Relaxed structures from a DFT study of an adlayer of (CH3)3CN on Si-terminated hexagonal MoSi2(10-11)

They can include metastable forms and reference structures, such as a clean host or a free molecule. Learned potentials proposed many of the starting structures, and made any amorphous part.

A slab (C36H81Mo30N9Si70), relaxed in rev-vdW-DF2 with the first 45 atoms held:
226
Lattice="13.8718 0 0 -5.2924 12.8226 0 0 0 25" pbc="T T F"
Si 7.802 1.327 6.018
Si 2.546 1.763 6
Si 3.97 3.891 6.018
Si -1.287 4.328 6
Si 0.137 6.456 6.018
Si 8.752 6.892 6
Si -3.696 9.02 6.018
Si 4.919 9.457 6
Si 6.343 11.585 6.018
Si 1.086 12.021 6
Si 11.927 1.24 6.596
Si 8.094 3.804 6.596
Si 4.261 6.369 6.596
Si 0.429 8.933 6.596
Si -3.404 11.498 6.596
Si 5.538 2.025 7.139
Mo 0.258 2.458 7.148
Si 1.705 4.59 7.139
Mo 10.297 5.023 7.148
Si -2.128 7.154 7.139
Mo 6.464 7.587 7.148
Si 7.911 9.719 7.139
Mo 2.631 10.152 7.148
Si 4.079 12.283 7.139
Mo -1.202 12.716 7.148
Mo 9.633 1.958 7.717
Mo 5.8 4.523 7.717
Mo 1.968 7.087 7.717
Mo -1.865 9.652 7.717
Mo 8.174 12.216 7.717
Mo 7.054 0.176 8.287
Si 1.803 0.589 8.296
Mo 3.221 2.74 8.287
Si 11.842 3.153 8.296
Mo -0.612 5.305 8.287
Si 8.009 5.718 8.296
Mo 9.427 7.869 8.287
Si 4.176 8.282 8.296
Mo 5.594 10.434 8.287
Si 0.343 10.847 8.296
Si 11.172 0.112 8.839
Si 7.34 2.676 8.839
Si 3.507 5.241 8.839
Si -0.326 7.805 8.839
Si -4.159 10.37 8.839
Si 13.308 1.323 9.338
Si 4.69 0.871 9.41
Si 0.822 3.446 9.405
Si 9.456 3.877 9.393
Si 10.915 5.98 9.418
Si 5.65 6.453 9.361
Si 7.08 8.577 9.383
Si 1.82 9.047 9.399
Si 3.197 11.176 9.414
Si -2.022 11.578 9.377
Si 4.999 3.351 10.047
Si 1.195 5.913 10.019
Si -2.663 8.473 10.03
Si 7.365 11.059 9.991
Si 8.856 0.869 10.071
Si 2.352 1.557 10.507
Mo 11.077 2.033 10.514
Si 8.639 6.659 10.526
Mo 3.369 7.165 10.534
Si 4.804 9.281 10.485
Mo -4.338 12.238 10.505
Si -1.386 4.166 10.571
Mo -0.449 9.666 10.608
Si 0.947 11.819 10.609
Mo 7.2 4.515 10.674
Mo 2.687 4.02 11.052
Mo 8.916 9.169 11.104
Mo 5.097 11.727 11.052
Mo 6.549 1.479 11.165
Mo -1.114 6.638 11.163
Mo 0.087 2.197 11.61
Mo 10.167 4.728 11.613
Mo 6.323 7.377 11.563
Mo -1.464 12.555 11.599
Si 4.785 5.286 11.721
Si 1.136 7.729 11.714
Mo 2.522 9.957 11.709
Si 12.481 0.178 11.761
Si -2.753 10.386 11.813
Si 8.861 2.566 12.019
Si 4.112 2.16 12.105
Si 6.64 9.806 12.063
Si 2.858 12.441 12.071
Si 0.399 4.735 12.214
Si 10.286 7.186 12.273
Si 8.635 11.163 12.685
Si 1.581 0.39 12.808
Si 4.311 8.059 12.765
Si 11.797 3.149 12.934
Si 6.387 3.735 12.924
Si -1.521 8.617 12.876
Si 0.531 9.935 12.951
Si 7.643 5.889 13.053
N 5.557 2.207 13.216
H 0.562 12.351 13.194
N -0.352 3.591 13.434
N 9.43 5.971 13.422
N 3.651 9.368 13.581
H 5.042 11.747 13.626
H -1.233 12.676 13.665
H 2.11 2.568 13.945
N -4.445 12.014 13.973
C -0.141 12.708 13.965
Si 10.238 1.805 14.217
H 2.19 4.317 14.225
N 6.801 4.776 14.24
H -1.889 5.988 14.212
N -0.501 9.335 14.204
H 6.155 10.485 14.229
H 7.653 0.75 14.284
C 5.564 1.295 14.401
H 4.315 6.068 14.383
C 5.251 11.07 14.472
C 1.808 3.37 14.634
H 4.189 4.318 14.59
H 2.144 11.15 14.59
H -0.02 1.31 14.787
C 0.303 3.429 14.795
H 11.433 4.403 14.813
C 4.075 10.152 14.771
H -0.107 12.024 14.817
C 11.331 5.487 14.941
C 9.88 5.869 14.855
C 6.958 1.223 14.991
H 3.541 1.63 15.041
H 6.379 7.286 15.042
H 10.397 7.94 15.004
H 1.991 8.778 14.971
H 9.253 9.63 14.982
H -2.9 10.103 15.031
C 4.513 5.239 15.084
H 1.097 7.269 15.07
H 7.361 2.216 15.222
H 9.117 3.851 15.182
H 0.058 5.568 15.185
H 8.676 7.634 15.245
C 2.945 11.031 15.329
H 5.483 11.701 15.338
C 4.548 1.746 15.444
C -0.231 2.171 15.432
C -4.317 11.695 15.411
C 5.997 5.196 15.464
C 9.68 7.25 15.459
C -3.88 10.246 15.509
H 12.554 2.231 15.576
H 2.261 3.214 15.621
H -1.309 7.226 15.62
C 1.237 8.246 15.56
H 5.554 8.845 15.641
C -0.1 8.991 15.61
H 3.324 12.031 15.568
H -2.276 12.355 15.604
H 4.682 2.784 15.739
C 0.087 4.625 15.744
C 9.195 4.809 15.708
N 10.219 1.528 15.797
H 6.941 0.622 15.909
C 6.37 6.607 15.906
C 4.566 9.231 15.895
H 7.568 10.954 15.876
H 7.663 12.723 15.909
H 1.831 0.805 15.987
H 3.885 5.396 15.977
H -2.22 5.708 15.962
H 8.217 5.097 16.053
H 3.882 8.39 16.067
C 8.208 11.805 16.146
C -3.248 12.558 16.069
H 2.529 10.598 16.246
H 0.643 11.009 16.157
H 4.635 1.12 16.346
H -0.819 4.521 16.346
C -1.112 8.072 16.27
H 0.232 2.014 16.418
H 0.933 4.683 16.445
H 7.336 6.66 16.417
H 6.498 3.27 16.479
H 9.838 7.248 16.55
H -2.051 8.586 16.496
C -0.061 10.248 16.495
H 9.826 4.65 16.597
H 5.611 6.951 16.621
H 1.624 8.069 16.577
H -3.834 9.913 16.559
H -1.065 10.693 16.553
C 6.187 4.288 16.716
H 4.665 9.804 16.832
H -3.17 12.309 17.14
C 10.157 1.448 17.238
H -0.695 7.687 17.214
H 8.373 11.763 17.236
H 5.241 4.232 17.276
H 6.932 4.703 17.408
H 4.216 12.184 17.424
H 5.989 12.395 17.379
H 7.983 1.315 17.473
H 8.61 2.982 17.465
H 11.275 3.322 17.487
H 0.237 9.956 17.516
C 10.34 0.002 17.744
H 12.262 1.855 17.699
H 2.638 2.551 17.695
C 8.811 1.957 17.796
C 11.277 2.297 17.886
H 0.369 3.402 18.495
C 2.943 2.422 18.743
Si 2.93 6.223 18.736
H 4.034 2.551 18.804
H 5.074 12.818 18.846
H 8.835 1.948 18.897
H 11.13 2.349 18.977
H 2.691 1.397 19.055
N 2.566 4.77 19.2
C 0.704 3.257 19.532
C 2.228 3.451 19.637
H 0.42 2.243 19.851
H 0.181 3.986 20.168
C 2.678 3.271 21.098
H 3.765 3.415 21.182
H 2.427 2.262 21.457
H 2.179 4.009 21.743

A slab (C36H81Mo30N9Si70), relaxed in rev-vdW-DF2 with the first 45 atoms held:
226
Lattice="13.8718 0 0 -5.2924 12.8226 0 0 0 25" pbc="T T F"
Si 7.802 1.327 6.018
Si 2.546 1.763 6
Si 3.97 3.891 6.018
Si -1.287 4.328 6
Si 0.137 6.456 6.018
Si 8.752 6.892 6
Si -3.696 9.02 6.018
Si 4.919 9.457 6
Si 6.343 11.585 6.018
Si 1.086 12.021 6
Si 11.927 1.24 6.596
Si 8.094 3.804 6.596
Si 4.261 6.369 6.596
Si 0.429 8.933 6.596
Si -3.404 11.498 6.596
Si 5.538 2.025 7.139
Mo 0.258 2.458 7.148
Si 1.705 4.59 7.139
Mo 10.297 5.023 7.148
Si -2.128 7.154 7.139
Mo 6.464 7.587 7.148
Si 7.911 9.719 7.139
Mo 2.631 10.152 7.148
Si 4.079 12.283 7.139
Mo -1.202 12.716 7.148
Mo 9.633 1.958 7.717
Mo 5.8 4.523 7.717
Mo 1.968 7.087 7.717
Mo -1.865 9.652 7.717
Mo 8.174 12.216 7.717
Mo 7.054 0.176 8.287
Si 1.803 0.589 8.296
Mo 3.221 2.74 8.287
Si 11.842 3.153 8.296
Mo -0.612 5.305 8.287
Si 8.009 5.718 8.296
Mo 9.427 7.869 8.287
Si 4.176 8.282 8.296
Mo 5.594 10.434 8.287
Si 0.343 10.847 8.296
Si 11.172 0.112 8.839
Si 7.34 2.676 8.839
Si 3.507 5.241 8.839
Si -0.326 7.805 8.839
Si -4.159 10.37 8.839
Si -2.011 11.587 9.349
Si 4.695 0.877 9.393
Si 13.306 1.347 9.372
Si 0.848 3.47 9.386
Si 9.486 3.888 9.376
Si 10.922 6.003 9.395
Si 5.648 6.457 9.361
Si 7.071 8.587 9.356
Si 1.833 9.031 9.384
Si 3.244 11.181 9.373
Si 5.01 3.343 10.011
Si -2.633 8.499 10.034
Si 7.358 11.045 9.957
Si 8.84 0.843 10.077
Si 1.164 5.905 10.096
Si 8.609 6.675 10.446
Si 2.385 1.549 10.483
Si 4.797 9.246 10.532
Si 0.93 11.813 10.522
Mo -4.316 12.237 10.531
Si -1.415 4.12 10.6
Mo 7.187 4.54 10.624
Mo 11.052 1.98 10.681
Mo 3.38 7.111 10.674
Mo -0.439 9.663 10.66
Mo 6.525 1.492 11.142
Mo 2.694 4.004 11.095
Mo -1.128 6.61 11.123
Mo 8.93 9.193 11.08
Mo 5.063 11.735 11.099
Mo 6.415 7.359 11.543
Mo 0.166 2.202 11.59
Mo 10.066 4.883 11.571
Mo 2.51 10.026 11.594
Mo -1.436 12.542 11.572
Si 12.581 0.039 11.674
Si 4.884 5.168 11.737
Si 1.101 7.801 11.77
Si -2.778 10.42 11.757
Si 8.728 2.75 11.869
Si 10.326 7.303 12.032
Si 4.129 2.13 12.053
Si 6.671 9.808 12.05
Si 2.789 12.437 12.085
Si 0.509 4.658 12.255
Si 8.645 11.163 12.737
Si 1.623 0.377 12.861
Si 7.902 5.708 12.866
H 0.469 12.544 12.854
H -1.856 4.79 12.977
Si 4.622 7.296 12.991
Si 0.611 9.983 12.982
Si 12.297 2.111 13.121
Si 6.274 3.79 13.06
N -2.092 7.337 13.123
Si -1.526 9.006 13.067
H 4.606 9.774 13.151
Si 10.025 1.427 13.266
N 5.459 2.219 13.271
N 4.209 12.532 13.254
Si 2.335 6.729 13.398
H 10.212 4.86 13.568
N 1.642 5.124 13.635
H 2.824 10.157 13.59
H -1.246 12.51 13.661
C 11.311 5.021 13.797
C -0.133 12.658 13.784
C 3.908 10.165 13.9
H 3.545 3.28 14.13
N -4.532 12.052 14.074
H 6.368 10.877 14.233
H 7.55 0.775 14.287
H 1.505 2.366 14.325
N 7.12 4.666 14.284
C -2.24 6.433 14.288
C 5.459 1.211 14.371
N -0.422 9.558 14.352
C 4.309 11.548 14.373
N 11.244 1.905 14.511
N 3.723 7.248 14.479
H -3.31 9.763 14.475
H 0.154 11.878 14.487
H 11.488 4.286 14.579
H 4.031 4.914 14.554
H -0.344 5.504 14.581
H 9.548 6.776 14.575
H 3.889 9.472 14.736
H -2.165 11.088 14.764
H 0.121 3.251 14.917
C 3.416 4.072 14.87
C 1.949 4.407 14.915
H 6.424 7.433 14.85
C 5.734 11.48 14.894
H 6.192 12.467 14.938
C 6.84 1.248 14.969
C -0.932 6.301 15.035
H -0.326 7.206 14.981
H 5.733 9.042 14.993
H 3.402 1.436 15.071
H 7.149 2.28 15.088
C 1.194 3.109 15.07
C 10.478 6.946 15.136
H 8.92 2.951 15.163
H 8.277 9.811 15.213
C -3.012 10.547 15.188
H 2.329 11.684 15.212
H -0.39 1.042 15.337
H 9.669 4.533 15.309
H 10.514 8.023 15.323
H 1.961 9.603 15.448
C -4.177 11.466 15.396
C 4.413 1.363 15.484
C 5.829 8.084 15.501
C 3.361 11.856 15.53
C 8.915 3.882 15.741
C 7.574 4.577 15.719
H 8.127 6.716 15.663
H 1.321 7.97 15.665
C 4.471 7.455 15.834
H 8.742 0.057 15.881
H 3.746 3.729 15.85
H 5.315 5.489 15.889
C -0.147 9.552 15.855
H 5.745 11.021 15.893
H 1.799 0.64 16.015
H 6.862 0.761 15.95
C 11.584 1.927 16.009
C 1.243 9.005 16.013
C 8.577 10.571 15.954
H 4.463 0.458 16.095
H 1.361 2.721 16.086
H -1.117 3.789 16.058
H -1.123 6.05 16.085
H 1.946 6.263 16.144
H 10.424 6.423 16.099
H -2.728 10.088 16.135
C 12.859 1.111 16.238
H 4.596 2.197 16.159
C 1.619 5.22 16.192
H -1.87 8.181 16.234
H 0.708 11.573 16.17
H 5.653 3.613 16.263
H 7.693 11.13 16.261
H 0.554 5.2 16.425
C 7.833 5.952 16.381
H 6.389 8.261 16.43
H 3.58 11.192 16.379
H 12.619 0.091 16.546
H 11.069 4.036 16.549
C 4.719 6.133 16.527
C -0.103 10.936 16.536
H -1.052 11.47 16.468
C -3.752 12.501 16.466
C 11.903 3.336 16.568
H 3.589 9.339 16.635
H 9.5 1.696 16.735
C 6.637 3.793 16.691
H 10.494 0.222 16.831
H 9.185 3.678 16.784
H 3.796 5.631 16.802
C -1.082 8.698 16.765
H 8.962 10.04 16.842
C 10.506 1.31 16.916
H 6.977 6.327 16.929
C 3.843 8.323 16.934
H -0.415 1.561 17.041
H 7.064 2.827 16.98
H 2.127 4.738 17.042
H -2.869 12.141 17.013
H 8.647 5.836 17.113
H 1.504 9.046 17.075
H -4.53 12.67 17.217
H -0.491 7.937 17.294
H 2.972 7.839 17.388
H 5.259 6.323 17.465
H -1.558 9.323 17.532
H 12.197 3.208 17.621
H 6.494 4.364 17.619
H 0.104 10.764 17.604
H 4.606 8.406 17.723
H 10.768 1.546 17.959

A slab (C36H81Mo30N9Si70), relaxed in rev-vdW-DF2 with the first 45 atoms held:
226
Lattice="13.8718 0 0 -5.2924 12.8226 0 0 0 25" pbc="T T F"
Si 7.802 1.327 6.018
Si 2.546 1.763 6
Si 3.97 3.891 6.018
Si -1.287 4.328 6
Si 0.137 6.456 6.018
Si 8.752 6.892 6
Si -3.696 9.02 6.018
Si 4.919 9.457 6
Si 6.343 11.585 6.018
Si 1.086 12.021 6
Si 11.927 1.24 6.596
Si 8.094 3.804 6.596
Si 4.261 6.369 6.596
Si 0.429 8.933 6.596
Si -3.404 11.498 6.596
Si 5.538 2.025 7.139
Mo 0.258 2.458 7.148
Si 1.705 4.59 7.139
Mo 10.297 5.023 7.148
Si -2.128 7.154 7.139
Mo 6.464 7.587 7.148
Si 7.911 9.719 7.139
Mo 2.631 10.152 7.148
Si 4.079 12.283 7.139
Mo -1.202 12.716 7.148
Mo 9.633 1.958 7.717
Mo 5.8 4.523 7.717
Mo 1.968 7.087 7.717
Mo -1.865 9.652 7.717
Mo 8.174 12.216 7.717
Mo 7.054 0.176 8.287
Si 1.803 0.589 8.296
Mo 3.221 2.74 8.287
Si 11.842 3.153 8.296
Mo -0.612 5.305 8.287
Si 8.009 5.718 8.296
Mo 9.427 7.869 8.287
Si 4.176 8.282 8.296
Mo 5.594 10.434 8.287
Si 0.343 10.847 8.296
Si 11.172 0.112 8.839
Si 7.34 2.676 8.839
Si 3.507 5.241 8.839
Si -0.326 7.805 8.839
Si -4.159 10.37 8.839
Si 4.71 0.866 9.398
Si 13.294 1.317 9.364
Si 0.812 3.453 9.384
Si 9.464 3.903 9.424
Si 10.886 5.999 9.428
Si 5.65 6.445 9.383
Si 7.078 8.579 9.419
Si 1.82 9.041 9.395
Si 3.196 11.141 9.409
Si -2.018 11.588 9.37
Si 1.196 5.913 10.001
Si -2.663 8.491 10.003
Si 8.831 0.785 10.06
Si 4.986 3.345 10.055
Si 7.357 11.031 10.142
Si 2.394 1.556 10.413
Mo 11.01 2.015 10.51
Si 8.602 6.67 10.542
Mo 3.365 7.135 10.518
Si -1.411 4.163 10.562
Mo 7.184 4.5 10.595
Si 4.843 9.252 10.578
Mo -0.451 9.685 10.581
Si 0.966 11.811 10.608
Mo -4.341 12.234 10.596
Mo 2.682 3.996 11.056
Mo -1.066 6.643 11.117
Mo 8.936 9.151 11.117
Mo 5.034 11.701 11.055
Mo 6.53 1.47 11.199
Mo 0.112 2.26 11.544
Mo 6.323 7.327 11.61
Mo -1.408 12.565 11.563
Si 8.732 2.659 11.719
Si 1.138 7.716 11.704
Mo 2.485 9.911 11.72
Si -2.779 10.447 11.727
Si 12.333 0.209 11.816
Mo 10.101 4.801 11.762
Si 4.764 5.276 11.826
Si 4.049 2.147 12.145
Si 0.453 4.75 12.07
Si 10.427 7.212 12.102
Si 2.84 12.407 12.119
Si 6.801 9.704 12.32
Si 1.833 0.727 12.695
Si 11.852 2.8 12.704
Si 4.244 7.925 12.762
Si -1.569 8.681 12.751
Si 6.298 3.738 12.908
Si 7.875 5.647 12.89
Si 0.495 9.926 12.961
Si 8.629 11.883 13.04
H 0.337 12.38 13.121
N 5.5 2.181 13.228
N 8.185 10.226 13.491
N 11.071 3.99 13.603
N 3.455 9.15 13.6
H 4.629 11.555 13.923
H -1.354 12.607 13.863
C -0.253 12.687 14.016
N 1.009 0.063 14.126
H -1.084 6.059 14.143
H 8.439 7.631 14.076
N -0.631 9.325 14.135
N 7.08 4.57 14.195
H 10.096 8.297 14.173
H 5.838 10.302 14.193
H 7.505 0.496 14.33
C 5.501 1.271 14.423
H 0.112 2.59 14.407
H -0.296 4.533 14.553
C 4.962 10.786 14.636
H 10.206 6.267 14.678
C 9.12 8.249 14.672
H 1.827 2.614 14.802
H 4.685 5.987 14.8
C 8.605 9.648 14.845
H -3.226 10.466 14.834
H 2.023 10.986 14.782
H -0.031 11.976 14.819
H 4.46 4.248 14.907
C 11.439 4.531 14.929
C -1.08 5.237 14.868
C 3.839 9.792 14.877
C 6.904 1.148 14.984
H 7.403 2.123 15.035
H 12.479 0.658 15.123
H 3.518 1.832 15.077
H 0.595 7.038 15.148
H 6.812 7.063 15.098
H 1.638 8.444 15.053
Si 9.896 1.076 15.166
C 0.842 2.294 15.174
H -2.017 7.415 15.278
C 0.757 0.785 15.414
H 9.387 4.869 15.377
C 4.941 5.102 15.399
C 10.322 5.445 15.383
H 5.046 8.061 15.423
C 4.527 1.749 15.497
C 6.473 4.979 15.513
H 6.65 8.998 15.547
C -4.112 10.406 15.484
C 2.716 10.601 15.544
C 0.804 8.009 15.614
C -0.446 8.898 15.554
H 5.273 11.273 15.569
H 12.18 2.626 15.682
H 9.272 7.801 15.658
H -4.399 11.397 15.787
C 13.222 0.463 15.913
H 4.795 2.71 15.933
H -0.799 5.612 15.861
C 6.97 6.358 15.921
C 4.266 8.692 15.863
C 7.481 9.613 15.882
H 6.893 0.699 15.986
C 11.56 3.461 16.011
C -1.646 8.091 16.047
H 0.637 2.833 16.112
H 3.415 8.041 16.101
H 7.097 10.606 16.125
H 3.135 11.467 16.073
H -2.643 12.709 16.121
H 8.032 6.336 16.185
H 7.834 12.236 16.207
H 4.503 1.009 16.309
H 10.575 3.087 16.314
H 2.168 9.999 16.27
H 0.434 10.813 16.275
H 4.492 5.226 16.399
H 10.503 5.842 16.395
H -2.465 8.74 16.357
H -3.848 9.867 16.405
H -1.335 10.682 16.409
C 1.785 0.419 16.533
C -0.388 10.126 16.484
H 6.494 3.031 16.602
N 9.694 0.749 16.696
C 6.902 4.04 16.66
H 7.999 3.953 16.685
H 1.116 7.83 16.656
H 12.971 1.072 16.793
H 6.408 6.71 16.799
H 4.651 9.125 16.8
H 7.876 9.168 16.808
H 12.029 3.893 16.913
H -1.35 7.487 16.919
H 2.145 1.331 17.028
H -3.955 12.605 17.311
H -0.279 9.784 17.526
H 6.574 4.475 17.618
Si 1.854 4.876 17.829
H 4.584 11.205 17.991
H 2.34 12.422 18.044
C 9.604 0.548 18.11
H 6.101 12.124 18.197
H 7.59 1.371 18.276
C 8.126 0.448 18.541
C 5.042 12.069 18.495
H 11.316 1.825 18.56
H 9.747 2.671 18.599
C 10.259 1.73 18.85
H 0.417 1.516 18.973
N 1.742 3.852 19.013
H 2.967 1.46 19.202
H 8.049 0.301 19.63
H 4.994 11.9 19.582
H 10.208 1.584 19.94
C 0.364 2.077 19.916
H -0.527 2.72 19.888
C 2.879 2.03 20.137
C 1.631 2.934 20.102
H 3.786 2.64 20.258
H 0.255 1.361 20.745
H 2.817 1.32 20.976
C 1.53 3.726 21.419
H 0.648 4.382 21.4
H 2.424 4.35 21.557
H 1.442 3.041 22.276

A slab (C36H81Mo30N9Si70), relaxed in rev-vdW-DF2 with the first 45 atoms held:
226
Lattice="13.8718 0 0 -5.2924 12.8226 0 0 0 25" pbc="T T F"
Si 7.802 1.327 6.018
Si 2.546 1.763 6
Si 3.97 3.891 6.018
Si -1.287 4.328 6
Si 0.137 6.456 6.018
Si 8.752 6.892 6
Si -3.696 9.02 6.018
Si 4.919 9.457 6
Si 6.343 11.585 6.018
Si 1.086 12.021 6
Si 11.927 1.24 6.596
Si 8.094 3.804 6.596
Si 4.261 6.369 6.596
Si 0.429 8.933 6.596
Si -3.404 11.498 6.596
Si 5.538 2.025 7.139
Mo 0.258 2.458 7.148
Si 1.705 4.59 7.139
Mo 10.297 5.023 7.148
Si -2.128 7.154 7.139
Mo 6.464 7.587 7.148
Si 7.911 9.719 7.139
Mo 2.631 10.152 7.148
Si 4.079 12.283 7.139
Mo -1.202 12.716 7.148
Mo 9.633 1.958 7.717
Mo 5.8 4.523 7.717
Mo 1.968 7.087 7.717
Mo -1.865 9.652 7.717
Mo 8.174 12.216 7.717
Mo 7.054 0.176 8.287
Si 1.803 0.589 8.296
Mo 3.221 2.74 8.287
Si 11.842 3.153 8.296
Mo -0.612 5.305 8.287
Si 8.009 5.718 8.296
Mo 9.427 7.869 8.287
Si 4.176 8.282 8.296
Mo 5.594 10.434 8.287
Si 0.343 10.847 8.296
Si 11.172 0.112 8.839
Si 7.34 2.676 8.839
Si 3.507 5.241 8.839
Si -0.326 7.805 8.839
Si -4.159 10.37 8.839
Si 4.678 0.899 9.368
Si 13.315 1.331 9.369
Si 0.862 3.461 9.389
Si 9.478 3.899 9.35
Si 10.925 6.014 9.39
Si 5.666 6.474 9.384
Si 7.085 8.607 9.372
Si 1.813 9.024 9.368
Si 3.24 11.135 9.386
Si -2.029 11.589 9.382
Si 8.839 0.769 9.993
Si 4.998 3.377 9.961
Si 1.198 5.964 10.041
Si -2.667 8.472 10.057
Si 7.387 11.087 10.076
Si 0.929 11.828 10.432
Si 2.372 1.55 10.539
Si -1.444 4.137 10.505
Si 8.649 6.673 10.547
Si 4.765 9.246 10.531
Mo 11.022 1.948 10.591
Mo 7.215 4.546 10.617
Mo -0.484 9.681 10.636
Mo 3.393 7.117 10.672
Mo -4.278 12.225 10.688
Mo 6.535 1.496 11.084
Mo 2.709 4.043 11.081
Mo 8.887 9.151 11.108
Mo 5.071 11.744 11.103
Mo -1.096 6.616 11.153
Mo 0.039 2.327 11.569
Mo 10.174 4.734 11.561
Mo 6.352 7.421 11.605
Mo 2.422 10.028 11.553
Mo -1.286 12.507 11.574
Si 8.717 2.587 11.724
Si 4.934 5.217 11.71
Si 12.577 0.171 11.829
Si 1.073 7.893 11.818
Si -2.802 10.322 11.77
Si 4.256 2.12 12.015
Si 0.414 4.719 12.035
Si 6.615 9.841 12.073
Si 2.626 12.444 12.079
Si 10.576 7.165 12.176
Si 11.756 3.018 12.796
Si 6.164 3.509 12.78
Si 0.321 10.941 12.796
H 1.944 2.14 12.909
Si 10.125 1.228 12.991
Si 4.486 7.375 13.021
H 4.372 9.882 12.993
Si 8.326 4.646 13.075
H 8.55 7.291 13.125
Si -1.341 9.115 13.119
N 4.13 12.45 13.091
N 1.875 4.787 13.157
Si 2.308 6.527 13.217
N 8.013 9.952 13.243
Si 8.576 11.682 13.222
Si -2.976 12.361 13.207
N -1.973 7.502 13.462
H 0.246 2.486 13.621
H 2.605 10.107 13.583
H -1.112 5.052 13.661
H 6.802 7.373 13.7
C 1.357 2.46 13.788
C 3.707 10.171 13.828
C 7.882 7.551 13.955
H 11.052 5.049 14.125
H 3.829 2.733 14.223
N 7.054 4.156 14.197
N -0.36 9.997 14.237
H 6.156 10.827 14.157
N 10.997 1.971 14.259
C 1.916 3.792 14.272
H 10.232 8.467 14.319
C 4.15 11.563 14.267
C 8.146 8.989 14.387
H 1.477 1.685 14.533
C -1.815 5.301 14.47
H 0.402 6.654 14.524
N 3.488 7.103 14.459
N -4.168 12.241 14.514
H 3.802 9.429 14.613
H 3.952 4.442 14.671
H 6.025 12.479 14.75
H 7.352 1.655 14.848
C 3.33 3.547 14.771
C -1.72 6.753 14.757
H 8.081 6.866 14.791
H -3.962 10.111 14.835
C 5.562 11.488 14.783
C 9.557 9.088 14.899
H 8.925 2.449 15.018
H 2.267 12.34 15.01
H 0.477 12.378 14.968
H -0.743 3.011 15.144
H 0.095 4.508 15.173
C -0.321 7.064 15.239
H 13.237 1.278 15.317
H 5.384 5.569 15.303
H -0.143 8.127 15.269
H 6.183 9.124 15.289
H 2.104 10.371 15.293
C 3.3 12.213 15.338
C 1.13 4.362 15.436
H -1.584 4.738 15.37
H 9.01 0.377 15.495
C 7.945 2.326 15.486
C 7.196 3.634 15.59
H 10.368 4.101 15.623
H 6.064 7.162 15.563
C 7.227 9.241 15.576
C 11.303 2.117 15.739
H 5.381 2.439 15.73
H 1.53 5.339 15.669
H 10.146 6.665 15.654
C -0.029 10.364 15.654
H -1.11 12.284 15.665
C 12.812 2.18 15.763
H 3.296 3.243 15.824
H 1.476 8.826 15.836
H -2.445 10.988 15.843
H 5.563 11.114 15.812
C -0.095 11.899 15.776
C 5.321 6.459 15.933
C -2.701 6.928 15.939
C 3.939 7.079 15.927
H 9.578 8.768 15.941
H 2.879 0.997 15.991
H 8.825 5.035 15.964
C 1.389 9.911 15.953
H 7.374 10.227 16.012
H 7.63 12.24 16.006
C -4.065 12.367 16.046
H 4.589 9.224 16.093
H -0.148 6.626 16.232
H 1.291 1.745 16.317
C 5.892 3.23 16.296
H 1.196 3.74 16.339
H 3.328 11.673 16.294
C 10.718 3.4 16.374
C 7.909 4.683 16.448
H -2.697 7.916 16.391
H 7.458 8.496 16.353
C 1.905 0.861 16.483
H 8.05 1.862 16.478
H 5.201 4.05 16.487
H -1.829 9.369 16.523
H 11.217 0.039 16.637
H 7.277 5.553 16.621
C -3.161 11.278 16.608
H 3.092 5.206 16.728
H -2.379 6.221 16.718
C 4.082 8.442 16.655
H 0.313 12.233 16.745
C 8.438 12.247 16.738
C 10.881 1.057 16.796
H -0.675 2.333 16.783
C -0.827 9.677 16.8
C 3.064 6.282 16.903
H 2.025 6.641 16.918
H -3.709 10.387 16.925
H 9.806 1.051 16.986
H 9.88 3.161 17.032
H 11.475 3.9 17
H 5.588 6.206 16.969
H 3.124 8.826 17.007
H 1.647 10.184 16.99
H -0.3 8.789 17.169
H 6.17 2.801 17.272
H 8.373 11.324 17.33
H 13.551 0.259 17.425
H 8.177 4.265 17.429
H 4.704 8.254 17.544
H -2.611 11.647 17.482
H 2.087 0.799 17.568
H -0.903 10.373 17.646
H 11.35 1.406 17.732
H 3.472 6.454 17.911
